Relaxed structures from a DFT study of B on In's site in In3AlAs4 (P-43m)

They can include metastable forms and reference structures, such as a clean host or a free molecule. Learned potentials proposed many of the starting structures, and made any amorphous part.

A periodic cell (Al6As24BIn17), relaxed in r2SCAN+rVV10:
48
Lattice="-5.9727 -5.9727 5.9727 -5.9727 5.9727 5.9727 -5.9727 0 -11.9455" pbc="T T T"
In -8.879 0.105 -8.961
As -7.165 1.721 -7.675
As -10.466 -1.388 -7.433
Al -5.939 0.123 -6.089
In -8.884 3.001 -6.04
Al -11.975 -5.848 -5.855
In -9.033 -2.975 -5.905
Al -11.903 -0.105 -5.869
As -7.378 -1.355 -4.646
As -10.469 1.442 -4.572
As -4.548 1.468 -4.544
As -10.749 -4.253 -4.266
As -13.136 -1.689 -4.265
B -11.948 -2.97 -2.981
In -14.856 -0.102 -2.956
In -9.03 -0.106 -3.014
In -2.985 0.017 -2.988
In -11.942 2.986 -2.988
In -6.006 2.989 -2.955
As -10.754 -1.688 -1.702
As -4.541 -1.452 -1.457
As -7.456 1.361 -1.453
As -13.413 1.446 -1.398
As -10.5 4.549 -1.435
As -16.512 -1.355 -1.328
In -9.026 -2.99 -0.109
Al -11.983 -0.103 -0.101
Al -5.983 -0.015 -0.007
In -8.951 2.965 -0.001
As -7.435 -1.464 1.378
As -1.442 -1.424 1.435
As -10.513 1.34 1.353
As -13.419 -1.389 1.46
As -4.572 1.443 1.453
As -7.401 4.521 1.456
In -11.934 2.986 2.88
In -5.934 -2.984 2.953
In -8.956 -0.033 2.988
In -15.007 0.103 2.985
In -5.979 2.986 3.089
As -7.393 -4.509 4.541
As -13.342 1.443 4.517
As -10.48 -1.462 4.598
As -7.396 1.339 4.622
Al -11.932 -0.012 5.982
In -8.963 2.965 5.971
In -8.887 -2.991 6.078
As -10.456 1.362 7.426

A periodic cell (Al6As24BIn17, charge +2), relaxed in r2SCAN+rVV10:
48
Lattice="-5.9727 -5.9727 5.9727 -5.9727 5.9727 5.9727 -5.9727 0 -11.9455" pbc="T T T"
As -6.806 1.516 -8.021
In -8.699 -2.689 -6.198
Al -5.757 0.103 -6.11
Al -11.969 -0.072 -5.869
In -9.236 3.291 -5.735
As -7.271 -1.267 -4.609
As -10.503 1.393 -4.539
As -13.19 -1.606 -4.267
As -11.098 -4.448 -3.94
B -11.953 -2.728 -2.982
In -14.917 -0.054 -2.98
In -8.975 -0.06 -2.99
In -2.989 0.005 -2.99
In -11.946 2.981 -2.979
In -5.97 2.948 -2.939
As -10.709 -1.605 -1.701
As -4.535 -1.45 -1.458
As -13.394 1.395 -1.421
As -7.408 1.355 -1.437
As -10.422 4.457 -1.431
In -8.996 -2.96 -0.126
Al -11.925 -0.073 -0.098
Al -5.959 -0.035 0.003
In -8.896 2.912 0.034
Al -0.214 0.103 0.139
As -10.461 -4.473 1.417
As -7.417 -1.465 1.38
As -10.49 1.329 1.368
As -13.344 -1.389 1.458
As -4.591 1.465 1.464
As -7.41 4.521 1.461
In -5.977 -3.025 2.946
In -2.952 0.071 2.924
In -11.885 2.971 2.882
In -8.959 -0.076 2.985
In -14.962 0.072 3.042
In -6.031 2.971 3.093
As -4.573 -1.382 4.518
As -13.328 1.468 4.51
As -7.462 -4.48 4.556
As -10.498 -1.462 4.594
As -7.427 1.326 4.606
In -9.02 2.911 5.937
Al -11.961 -0.035 5.971
In -8.925 -2.961 6.098
As -10.513 1.359 7.409
As -7.491 4.45 7.408
As -10.652 -1.26 10.58

A periodic cell (Al12As48BIn35), relaxed in r2SCAN+rVV10:
96
Lattice="5.9727 11.9455 5.9727 5.9727 5.9727 -11.9455 -5.9727 11.9455 -5.9727" pbc="T T T"
As 1.194 19.617 -16.22
In 2.997 11.948 -14.917
In 0.002 14.935 -14.928
In 2.91 18.016 -14.924
As 1.444 16.485 -13.374
As 4.488 25.266 -13.379
As 4.578 13.314 -13.315
Al 0.032 18.019 -12.05
In 2.915 20.909 -12.034
In 3.061 8.967 -11.853
Al 0.012 11.945 -11.934
In 3.001 14.917 -11.937
Al 5.959 23.884 -11.943
Al 5.942 6.079 -11.833
Al 6.004 11.85 -11.844
As -1.391 16.551 -10.588
As 4.507 22.442 -10.557
As 1.467 13.335 -10.486
As 4.551 16.498 -10.518
As 1.431 19.361 -10.525
As 7.396 25.31 -10.509
As 4.778 10.26 -10.251
In 3.069 6.076 -8.967
In -0.006 8.972 -8.952
B 5.972 8.964 -8.955
In 3.062 11.861 -8.951
In 8.88 11.857 -8.962
In -0.007 14.945 -8.963
In 5.979 14.941 -8.956
In 2.988 17.929 -8.965
In 8.962 17.935 -8.951
In 5.978 20.921 -8.955
In 2.987 23.89 -8.976
In -3.007 11.954 -8.93
As 4.779 7.672 -7.665
As 7.171 10.255 -7.665
As 1.411 10.536 -7.391
As -1.482 13.41 -7.356
As 4.544 13.378 -7.409
As 1.424 16.507 -7.398
As 7.403 16.502 -7.396
As 4.539 19.363 -7.4
As 10.518 19.367 -7.392
As 1.431 22.472 -7.401
As 7.445 22.452 -7.354
As 4.549 25.313 -7.403
In 3.062 8.973 -6.067
Al 5.952 11.846 -6.08
In 2.999 3.008 -5.983
Al 0.025 5.981 -5.994
In -3.001 8.978 -5.957
Al -0.024 11.959 -5.956
In 2.984 14.936 -5.976
In 8.951 14.922 -5.975
Al 0.004 17.94 -5.957
Al 5.971 17.931 -5.975
In 2.984 20.92 -5.96
In -3.064 14.945 -5.877
As 1.475 7.428 -4.597
As 4.545 10.517 -4.552
As 7.388 13.301 -4.619
As -1.478 10.558 -4.505
As 1.429 13.381 -4.542
As -1.419 16.498 -4.539
As 4.546 16.498 -4.549
As 10.507 16.487 -4.538
As 1.419 19.382 -4.512
As 7.393 19.36 -4.54
As 4.535 22.482 -4.527
In 0.006 3 -2.981
In 3.005 5.982 -3.009
In 0.005 8.951 -2.979
In 5.978 8.969 -2.988
In 3.001 11.962 -2.989
In 0.008 14.942 -2.979
In 6.017 14.93 -3.034
In 2.991 17.933 -2.983
In -0.031 20.921 -2.926
As 7.457 16.533 -1.472
As 1.446 4.555 -1.43
As 4.55 7.409 -1.43
As 1.441 10.524 -1.426
As -1.42 13.381 -1.425
As 4.575 13.398 -1.439
As 1.436 16.501 -1.423
As 4.538 19.365 -1.417
As 1.388 22.53 -1.345
In 3 8.966 0.008
Al 0.01 11.954 0.004
Al 5.985 11.959 0.003
In 3.007 14.947 -0.003
As 1.436 7.406 1.437
As 4.555 10.532 1.441
As 1.439 13.392 1.428
As 7.411 13.395 1.429
As 4.566 16.511 1.424

A periodic cell (Al6As24BIn17), relaxed in HSE06:
48
Lattice="-5.9727 -5.9727 5.9727 -5.9727 5.9727 5.9727 -5.9727 0 -11.9455" pbc="T T T"
In -8.879 0.105 -8.961
As -7.165 1.721 -7.675
As -10.466 -1.388 -7.433
Al -5.939 0.123 -6.089
In -8.884 3.001 -6.04
Al -11.975 -5.848 -5.855
In -9.033 -2.975 -5.905
Al -11.903 -0.105 -5.869
As -7.378 -1.355 -4.646
As -10.469 1.442 -4.572
As -4.548 1.468 -4.544
As -10.749 -4.253 -4.266
As -13.136 -1.689 -4.265
B -11.948 -2.97 -2.981
In -14.856 -0.102 -2.956
In -9.03 -0.106 -3.014
In -2.985 0.017 -2.988
In -11.942 2.986 -2.988
In -6.006 2.989 -2.955
As -10.754 -1.688 -1.702
As -4.541 -1.452 -1.457
As -7.456 1.361 -1.453
As -13.413 1.446 -1.398
As -10.5 4.549 -1.435
As -16.512 -1.355 -1.328
In -9.026 -2.99 -0.109
Al -11.983 -0.103 -0.101
Al -5.983 -0.015 -0.007
In -8.951 2.965 -0.001
As -7.435 -1.464 1.378
As -1.442 -1.424 1.435
As -10.513 1.34 1.353
As -13.419 -1.389 1.46
As -4.572 1.443 1.453
As -7.401 4.521 1.456
In -11.934 2.986 2.88
In -5.934 -2.984 2.953
In -8.956 -0.033 2.988
In -15.007 0.103 2.985
In -5.979 2.986 3.089
As -7.393 -4.509 4.541
As -13.342 1.443 4.517
As -10.48 -1.462 4.598
As -7.396 1.339 4.622
Al -11.932 -0.012 5.982
In -8.963 2.965 5.971
In -8.887 -2.991 6.078
As -10.456 1.362 7.426

A periodic cell (Al6As24BIn17, charge +2), relaxed in HSE06:
48
Lattice="-5.9727 -5.9727 5.9727 -5.9727 5.9727 5.9727 -5.9727 0 -11.9455" pbc="T T T"
As -6.803 1.493 -8.037
In -8.672 -2.664 -6.222
Al -5.751 0.103 -6.107
Al -11.969 -0.072 -5.869
In -9.261 3.318 -5.709
As -7.265 -1.26 -4.603
As -10.501 1.392 -4.537
As -13.189 -1.614 -4.269
As -11.101 -4.471 -3.928
B -11.949 -2.74 -2.983
In -14.916 -0.059 -2.983
In -8.976 -0.062 -2.989
In -2.985 0.003 -2.987
In -11.947 2.974 -2.981
In -5.972 2.951 -2.938
As -10.706 -1.611 -1.699
As -4.536 -1.451 -1.46
As -13.397 1.394 -1.426
As -7.409 1.355 -1.437
As -10.43 4.452 -1.435
In -9 -2.966 -0.122
Al -11.927 -0.072 -0.097
Al -5.96 -0.035 0.004
In -8.9 2.912 0.033
Al -0.221 0.101 0.135
As -10.461 -4.475 1.427
As -7.425 -1.465 1.38
As -10.493 1.331 1.372
As -13.349 -1.38 1.466
As -4.592 1.473 1.461
As -7.408 4.517 1.462
In -5.975 -3.02 2.941
In -2.958 0.068 2.91
In -11.886 2.973 2.886
In -8.959 -0.072 2.986
In -14.96 0.07 3.059
In -6.031 2.97 3.089
As -7.458 -4.475 4.549
As -4.569 -1.38 4.514
As -13.326 1.471 4.512
As -10.495 -1.463 4.593
As -7.425 1.33 4.604
In -9.018 2.913 5.939
Al -11.959 -0.034 5.973
In -8.921 -2.963 6.093
As -10.509 1.36 7.412
As -7.487 4.447 7.412
As -10.657 -1.258 10.573

A periodic cell (Al6As24BIn17), relaxed in DD-RSH-CAM:
48
Lattice="-5.9727 -5.9727 5.9727 -5.9727 5.9727 5.9727 -5.9727 0 -11.9455" pbc="T T T"
In -8.879 0.105 -8.961
As -7.165 1.721 -7.675
As -10.466 -1.388 -7.433
Al -5.939 0.123 -6.089
In -8.884 3.001 -6.04
Al -11.975 -5.848 -5.855
In -9.033 -2.975 -5.905
Al -11.903 -0.105 -5.869
As -7.378 -1.355 -4.646
As -10.469 1.442 -4.572
As -4.548 1.468 -4.544
As -10.749 -4.253 -4.266
As -13.136 -1.689 -4.265
B -11.948 -2.97 -2.981
In -14.856 -0.102 -2.956
In -9.03 -0.106 -3.014
In -2.985 0.017 -2.988
In -11.942 2.986 -2.988
In -6.006 2.989 -2.955
As -10.754 -1.688 -1.702
As -4.541 -1.452 -1.457
As -7.456 1.361 -1.453
As -13.413 1.446 -1.398
As -10.5 4.549 -1.435
As -16.512 -1.355 -1.328
In -9.026 -2.99 -0.109
Al -11.983 -0.103 -0.101
Al -5.983 -0.015 -0.007
In -8.951 2.965 -0.001
As -7.435 -1.464 1.378
As -1.442 -1.424 1.435
As -10.513 1.34 1.353
As -13.419 -1.389 1.46
As -4.572 1.443 1.453
As -7.401 4.521 1.456
In -11.934 2.986 2.88
In -5.934 -2.984 2.953
In -8.956 -0.033 2.988
In -15.007 0.103 2.985
In -5.979 2.986 3.089
As -7.393 -4.509 4.541
As -13.342 1.443 4.517
As -10.48 -1.462 4.598
As -7.396 1.339 4.622
Al -11.932 -0.012 5.982
In -8.963 2.965 5.971
In -8.887 -2.991 6.078
As -10.456 1.362 7.426

A periodic cell (Al6As24BIn17, charge +2), relaxed in DD-RSH-CAM:
48
Lattice="-5.9727 -5.9727 5.9727 -5.9727 5.9727 5.9727 -5.9727 0 -11.9455" pbc="T T T"
As -6.804 1.502 -8.034
In -8.693 -2.682 -6.197
Al -5.754 0.109 -6.111
Al -11.969 -0.075 -5.866
In -9.24 3.3 -5.734
As -7.263 -1.256 -4.609
As -10.498 1.39 -4.545
As -13.188 -1.611 -4.27
As -11.1 -4.461 -3.932
B -11.95 -2.733 -2.982
In -14.917 -0.06 -2.981
In -8.975 -0.063 -2.99
In -2.985 0.004 -2.987
In -11.947 2.969 -2.981
In -5.974 2.951 -2.937
As -10.707 -1.609 -1.698
As -4.541 -1.449 -1.46
As -13.4 1.391 -1.417
As -7.407 1.351 -1.434
As -10.432 4.456 -1.434
In -9 -2.964 -0.124
Al -11.926 -0.075 -0.1
Al -5.958 -0.035 0.005
In -8.9 2.912 0.034
Al -0.218 0.107 0.139
As -10.464 -4.475 1.425
As -7.422 -1.464 1.377
As -10.496 1.326 1.367
As -13.345 -1.381 1.459
As -4.596 1.471 1.46
As -7.404 4.519 1.461
In -5.972 -3.02 2.941
In -2.959 0.071 2.919
In -11.887 2.973 2.88
In -8.959 -0.073 2.986
In -14.959 0.074 3.05
In -6.029 2.971 3.095
As -4.573 -1.38 4.521
As -13.322 1.469 4.512
As -7.454 -4.476 4.551
As -10.498 -1.461 4.596
As -7.421 1.324 4.609
In -9.018 2.914 5.938
Al -11.96 -0.034 5.972
In -8.921 -2.962 6.095
As -10.511 1.356 7.409
As -7.485 4.452 7.412
As -10.66 -1.253 10.579
